Relaxed surfaces of CuAlO2 (R-3m)

Miller indices refer to the conventional cell with roughly a = 2.8 Å, c = 16.9 Å. A slab's termination, or an adsorbate's site, needn't be the most stable one. Unless it was free, the lattice is the bulk crystal's, which may come from another functional.

A (01-12) slab (4 Al, 4 Cu and 8 O atoms), relaxed in r2SCAN:
16
Lattice="2.8449 0 0 0 5.8816 0 0 0 22.2765" pbc="T T F"
O 0 2.761 7.11
Cu 0 4.545 7.606
Al 1.422 1.795 7.681
O 0 0.493 8.02
O 1.422 2.04 9.506
Al 0 0.863 9.944
Cu 1.422 3.835 9.982
O 1.422 5.622 10.456
O 0 1.325 11.82
Al 1.422 0.202 12.332
Cu 0 3.112 12.295
O 0 4.907 12.77
O 1.422 0.572 14.257
Al 0 5.152 14.595
Cu 1.422 2.402 14.67
O 1.422 4.186 15.166

A (01-12) slab with F added as an adsorbate (8 Al, 8 Cu, 1 F and 16 O atoms, net moment 1 μB), relaxed in r2SCAN with the first 18 atoms held:
33
Lattice="5.6898 0 0 0 5.8816 0 0 0 22.2765" pbc="T T F"
O 0 2.761 5.86
O 2.845 2.761 5.86
Al 1.422 1.795 6.431
Al 4.267 1.795 6.431
Cu 0 4.545 6.356
Cu 2.845 4.545 6.356
O 0 0.493 6.77
O 2.845 0.493 6.77
O 1.422 2.04 8.256
O 4.267 2.04 8.256
Al 0 0.863 8.694
Al 2.845 0.863 8.694
Cu 1.422 3.835 8.732
Cu 4.267 3.835 8.732
O 1.422 5.622 9.206
O 4.267 5.622 9.206
O 0 1.325 10.57
O 2.845 1.325 10.57
Cu 2.845 3.092 11.044
Al 1.409 0.168 11.112
Al 4.281 0.168 11.111
Cu 0 3.111 11.101
O 0 4.896 11.545
O 2.845 4.873 11.482
O 1.478 0.584 12.945
O 4.212 0.584 12.945
Al 2.845 5.139 13.329
Cu 1.454 2.376 13.421
Cu 4.236 2.376 13.421
Al 0 5.286 13.664
O 1.441 4.141 13.849
O 4.25 4.141 13.849
F 0.001 0.323 15.096

A (01-12) slab (8 Al, 8 Cu and 16 O atoms), relaxed in HSE06+D4 with the first 18 atoms held:
32
Lattice="5.6898 0 0 0 5.8816 0 0 0 22.2765" pbc="T T F"
O 0 2.761 5.86
O 2.845 2.761 5.86
Al 1.422 1.795 6.431
Al 4.267 1.795 6.431
Cu 0 4.545 6.356
Cu 2.845 4.545 6.356
O 0 0.493 6.77
O 2.845 0.493 6.77
O 1.422 2.04 8.256
O 4.267 2.04 8.256
Al 0 0.863 8.694
Al 2.845 0.863 8.694
Cu 1.422 3.835 8.732
Cu 4.267 3.835 8.732
O 1.422 5.622 9.206
O 4.267 5.622 9.206
O 0 1.325 10.57
O 2.845 1.325 10.57
Cu 0 3.108 11.025
Cu 2.845 3.108 11.025
Al 1.422 0.197 11.067
Al 4.267 0.197 11.067
O 0 4.898 11.488
O 2.845 4.898 11.488
O 1.422 0.547 12.983
O 4.267 0.547 12.983
Al 0 5.128 13.305
Al 2.845 5.128 13.305
Cu 1.422 2.364 13.437
Cu 4.267 2.364 13.437
O 1.422 4.164 13.873
O 4.267 4.164 13.873

A (01-12) slab with F added as an adsorbate (8 Al, 8 Cu, 1 F and 16 O atoms, net moment 1 μB), relaxed in HSE06+D4 with the first 18 atoms held:
33
Lattice="5.6898 0 0 0 5.8816 0 0 0 22.2765" pbc="T T F"
O 0 2.761 5.86
O 2.845 2.761 5.86
Al 1.422 1.795 6.431
Al 4.267 1.795 6.431
Cu 0 4.545 6.356
Cu 2.845 4.545 6.356
O 0 0.493 6.77
O 2.845 0.493 6.77
O 1.422 2.04 8.256
O 4.267 2.04 8.256
Al 0 0.863 8.694
Al 2.845 0.863 8.694
Cu 1.422 3.835 8.732
Cu 4.267 3.835 8.732
O 1.422 5.622 9.206
O 4.267 5.622 9.206
O 0 1.325 10.57
O 2.845 1.325 10.57
Cu 2.845 3.095 10.994
Al 1.413 0.165 11.081
Al 4.277 0.165 11.081
Cu 0 3.109 11.081
O 2.845 4.867 11.445
O 0 4.894 11.547
O 1.493 0.561 12.923
O 4.197 0.56 12.924
Al 2.845 5.112 13.273
Cu 1.519 2.332 13.43
Cu 4.172 2.332 13.43
Al 0 5.242 13.589
O 1.452 4.103 13.8
O 4.238 4.103 13.801
F 0.001 0.271 15.034
